Relaxed crystal structures

HoZn3 (Pnma), relaxed in r2SCAN:
{"group": "Pnma", "cell": {"a": 6.621, "b": 4.315, "c": 9.91}, "sites": [["Ho", "4c", 0.2189, 0.25, 0.1617], ["Zn", "4c", 0.0837, 0.25, 0.8527], ["Zn", "4c", 0.28, 0.25, 0.456], ["Zn", "4c", 0.4636, 0.25, 0.8957]]}

CuZn3 (Pnma), relaxed in r2SCAN:
{"group": "Pnma", "cell": {"a": 4.627, "b": 4.268, "c": 10.683}, "sites": [["Cu", "4c", 0.0821, 0.25, 0.0636], ["Zn", "4c", 0.075, 0.25, 0.311], ["Zn", "4c", 0.0964, 0.25, 0.5579], ["Zn", "4c", 0.0877, 0.25, 0.8214]]}

HgZn3 (Pnma), relaxed in r2SCAN:
{"group": "Pnma", "cell": {"a": 4.582, "b": 5.738, "c": 10.677}, "sites": [["Hg", "4c", 0.09, 0.25, 0.061], ["Zn", "4c", 0.0897, 0.25, 0.3128], ["Zn", "4c", 0.0878, 0.25, 0.5705], ["Zn", "4c", 0.0909, 0.25, 0.8066]]}

Cu2ZnIn (Pnma), relaxed in r2SCAN:
{"group": "Pnma", "cell": {"a": 9.772, "b": 4.267, "c": 5.611}, "sites": [["In", "4c", 0.3309, 0.25, -0.0041], ["Zn", "4c", 0.0681, 0.25, 0.2131], ["Cu", "4c", 0.0815, 0.25, 0.7583], ["Cu", "4c", 0.342, 0.25, 0.5048]]}

Cu3Sn (Pnma), relaxed in r2SCAN:
{"group": "Pnma", "cell": {"a": 4.998, "b": 4.033, "c": 11.605}, "sites": [["Sn", "4c", 0.0037, 0.25, 0.1011], ["Cu", "4c", -0.0014, 0.25, 0.3298], ["Cu", "4c", 0.0976, 0.25, 0.5507], ["Cu", "4c", 0.2638, 0.25, 0.7566]]}

Cu3Ge (Pnma), no spin, relaxed in r2SCAN:
{"group": "Pnma", "cell": {"a": 4.47, "b": 4.313, "c": 10.401}, "sites": [["Ge", "4c", 0.1066, 0.25, 0.0734], ["Cu", "4c", 0.1027, 0.25, 0.3145], ["Cu", "4c", 0.0744, 0.25, 0.5643], ["Cu", "4c", 0.0676, 0.25, 0.8099]]}

CuZn2Ga (Pnma), relaxed in r2SCAN:
{"group": "Pnma", "cell": {"a": 9.005, "b": 4.703, "c": 5.241}, "sites": [["Cu", "4c", 0.3329, 0.25, 0.0004], ["Ga", "4c", 0.085, 0.25, 0.2524], ["Zn", "4c", 0.0843, 0.25, 0.7481], ["Zn", "4c", 0.3319, 0.25, 0.503]]}

Cu2ZnGa (Pnma), relaxed in r2SCAN:
{"group": "Pnma", "cell": {"a": 9.271, "b": 4.195, "c": 5.267}, "sites": [["Ga", "4c", 0.3296, 0.25, -0.0076], ["Zn", "4c", 0.0748, 0.25, 0.2291], ["Cu", "4c", 0.0843, 0.25, 0.74], ["Cu", "4c", 0.331, 0.25, 0.497]]}

CuHg (Pnma), relaxed in r2SCAN:
{"group": "Pnma", "cell": {"a": 11.097, "b": 4.353, "c": 5.512}, "sites": [["Hg", "4c", 0.3231, 0.25, -0.0264], ["Hg", "4c", 0.0498, 0.25, 0.2052], ["Cu", "4c", 0.1114, 0.25, 0.7268], ["Cu", "4c", 0.3228, 0.25, 0.4753]]}

Cu2ZnGa (Pmmn), relaxed in r2SCAN:
{"group": "Pmmn", "origin": 2, "cell": {"a": 4.218, "b": 5.338, "c": 4.54}, "sites": [["Ga", "2a", 0.25, 0.25, 0.6847], ["Zn", "2b", 0.25, 0.75, 0.6824], ["Cu", "4e", 0.25, -0.0006, 0.1724]]}

Cu2ZnGa (P-3m1), relaxed in r2SCAN:
{"group": "P-3m1", "cell": {"a": 4.109, "c": 7.4}, "sites": [["Ga", "2d", "1/3", "2/3", 0.0954], ["Cu", "2d", "2/3", "1/3", 0.2338], ["Zn", "2c", 0, 0, 0.327], ["Cu", "2d", "1/3", "2/3", 0.4296]]}
